Relaxed structures: Fddd TiSi2(001) on P6422 TaSi2(0001)

1 cell of TiSi2(001) on 1 of TaSi2(0001), with [100] along [11-20]; the film is strained by +0.4% and −0.2% in the plane and +0.3% along its normal. The learned potential PET-MAD placed the film on the substrate, for up to three pairs of terminations. DFT then relaxed up to 6 Å on each side of the interface, with the rest of the substrate held and the rest of the film rigid, and the same atoms of each slab alone.

The interface (24 Si, 6 Ta and 6 Ti atoms), relaxed in r2SCAN+rVV10:
36
Lattice="4.7672 0 0 -2.3836 4.1285 0 0 0 38.4" pbc="T T F"
Si 3.607 0.728 7.431
Si -1.228 3.403 7.432
Ta 1.193 2.064 7.539
Ta 2.383 0 9.632
Si -0.001 1.307 9.635
Si 2.387 2.818 9.635
Si 1.14 0.665 11.802
Ta -1.192 2.064 11.799
Si 1.243 3.466 11.801
Si 3.638 0.651 13.979
Ta 1.192 2.065 14.002
Si -1.255 3.478 13.979
Ta 2.384 0 16.17
Si -0.014 1.294 16.161
Si 2.397 2.834 16.161
Si 1.183 0.753 18.347
Ta -1.192 2.064 18.326
Si 1.201 3.375 18.347
Si 2.374 1.301 20.501
Si 0.011 2.824 20.501
Ti -2.383 4.127 20.459
Si 3.594 0.724 22.61
Ti 1.193 2.062 22.606
Si -1.208 3.4 22.61
Si -0.003 1.345 24.719
Si 2.389 2.778 24.719
Ti 0.001 4.126 24.718
Si 1.184 0.723 26.84
Ti -1.19 2.062 26.839
Si 1.202 3.399 26.839
Si 2.372 1.345 28.948
Si 0.016 2.774 28.945
Ti 2.385 4.124 28.972
Si -1.1 3.372 31.049
Si 3.488 0.75 31.053
Ti 1.191 2.061 31.077

The strained slab of Fddd TiSi2(001) alone (12 Si and 6 Ti atoms), relaxed in r2SCAN+rVV10:
18
Lattice="4.7672 0 0 -2.3836 4.1285 0 0 0 24" pbc="T T F"
Si 2.472 1.289 6.69
Si -0.079 2.823 6.689
Ti 2.388 4.12 6.664
Si 3.591 0.711 8.814
Ti 1.196 2.055 8.774
Si -1.198 3.399 8.814
Si 0.012 1.333 10.93
Si 2.381 2.776 10.93
Ti 0.004 4.119 10.931
Si 1.187 0.716 13.05
Ti 3.58 2.055 13.049
Si 1.205 3.392 13.049
Si 2.375 1.339 15.158
Si 0.019 2.767 15.155
Ti 2.389 4.117 15.182
Si 3.492 0.743 17.263
Ti 1.194 2.054 17.287
Si -1.096 3.365 17.259
